Relaxed structures from a DFT study of a free-standing 1.28 nm diameter [110] nanowire of TaAs (I41md); 36 atoms per repeat

They can include metastable forms, forms that only their symmetry keeps from distorting, and reference structures, such as a clean host or a free molecule. Many lattices were held, and may come from another functional.

A wire (18 As and 18 Ta atoms), relaxed in PBEsol:
36
Lattice="4.8713 0 0 0 24 0 0 -12 20.7846" pbc="T F F"
As 0.043 0.53 5.933
As 2.472 3.565 5.965
As 2.286 7.333 6.012
As 4.653 10.379 6.119
Ta 2.47 0.98 6.712
Ta 0.045 3.103 6.703
Ta 4.715 7.802 6.753
Ta 2.221 9.898 6.831
Ta 0.155 5.402 8.393
Ta 0.176 0.696 8.478
Ta 2.621 2.903 8.552
Ta 2.397 7.94 8.602
Ta 4.692 10.159 8.706
As 2.631 0.264 9.291
As 2.578 5.401 9.293
As 0.172 3.027 9.391
As 4.841 7.778 9.431
As 2.252 10.629 9.413
Ta 1.502 1.825 11.171
Ta 1.258 6.477 11.223
Ta 3.768 4.122 11.321
Ta 3.525 9.049 11.273
Ta 0.84 11.146 11.668
As 3.279 11.784 12.037
As 3.924 1.545 12.172
As 1.327 4.153 12.22
As 1.143 8.773 12.172
As 3.681 6.569 12.267
Ta 2.451 10.055 13.946
Ta 4.838 3.142 14.1
Ta 2.479 5.302 14.188
Ta 4.834 7.848 14.187
As 0.041 10.657 14.495
As 2.384 2.562 14.667
As 0.043 5.404 15.237
As 2.406 7.796 15.202

A wire (18 As and 18 Ta atoms), relaxed in r2SCAN:
36
Lattice="4.8713 0 0 0 24 0 0 -12 20.7846" pbc="T F F"
As 4.86 0.469 5.895
As 2.426 3.485 5.894
As 2.382 7.373 5.908
As 4.757 10.38 6.065
Ta 2.415 0.915 6.692
Ta 4.869 3.095 6.682
Ta 4.809 7.745 6.712
Ta 2.327 9.928 6.806
Ta 0.118 0.657 8.438
Ta 0.104 5.378 8.387
Ta 2.58 2.878 8.513
Ta 2.398 7.924 8.53
Ta 4.732 10.173 8.647
As 2.572 0.221 9.291
As 2.534 5.381 9.287
As 0.128 2.978 9.386
As 4.847 7.791 9.399
As 2.29 10.635 9.399
Ta 1.502 1.816 11.171
Ta 1.241 6.494 11.23
Ta 3.763 4.105 11.336
Ta 3.553 9.072 11.261
Ta 0.888 11.18 11.684
As 3.317 11.832 12.058
As 3.946 1.539 12.232
As 1.165 8.799 12.182
As 1.318 4.152 12.261
As 3.673 6.573 12.277
Ta 2.452 10.097 13.961
Ta 4.827 3.152 14.175
Ta 2.469 5.334 14.222
Ta 4.848 7.858 14.198
As 0.054 10.701 14.558
As 2.363 2.612 14.828
As 0.032 5.433 15.299
As 2.428 7.846 15.258
